Relaxed crystal structures

NaYZn2F8 (I422), relaxed in r2SCAN:
{"group": "I422", "cell": {"a": 5.319, "c": 10.403}, "sites": [["Na", "2a", 0, 0, 0], ["Y", "2b", 0, 0, 0.5], ["Zn", "4d", 0, 0.5, 0.25], ["F", "16k", 0.1838, 0.2987, 0.6238]]}

NaCuSe2 (Cccm), relaxed in r2SCAN:
{"group": "Cccm", "cell": {"a": 9.83, "b": 5.802, "c": 5.755}, "sites": [["Na", "4f", 0.25, 0.75, 0], ["Cu", "4a", 0, 0, 0.25], ["Se", "8l", 0.1221, 0.272, 0]]}

NaClF4 (I4/mcm), relaxed in r2SCAN:
{"group": "I4/mcm", "cell": {"a": 5.632, "c": 9.998}, "sites": [["Na", "4a", 0, 0, 0.25], ["Cl", "4d", 0, 0.5, 0], ["F", "16l", 0.1611, 0.6611, 0.129]]}

NaCuS2 (Pnnm), relaxed in r2SCAN:
{"group": "Pnnm", "cell": {"a": 6.561, "b": 7.166, "c": 3.35}, "sites": [["Na", "2a", 0, 0, 0], ["Cu", "2d", 0, 0.5, 0.5], ["S", "4g", 0.1666, 0.3673, 0]]}

NaCuS2 (Cccm), relaxed in r2SCAN:
{"group": "Cccm", "cell": {"a": 9.162, "b": 5.54, "c": 5.57}, "sites": [["Na", "4f", 0.25, 0.75, 0], ["Cu", "4a", 0, 0, 0.25], ["S", "8l", 0.1296, 0.2643, 0]]}

LiCuS2 (Cccm), relaxed in r2SCAN:
{"group": "Cccm", "cell": {"a": 9.08, "b": 4.794, "c": 5.874}, "sites": [["Li", "4f", 0.25, 0.75, 0], ["Cu", "4a", 0, 0, 0.25], ["S", "8l", 0.13, 0.2804, 0]]}
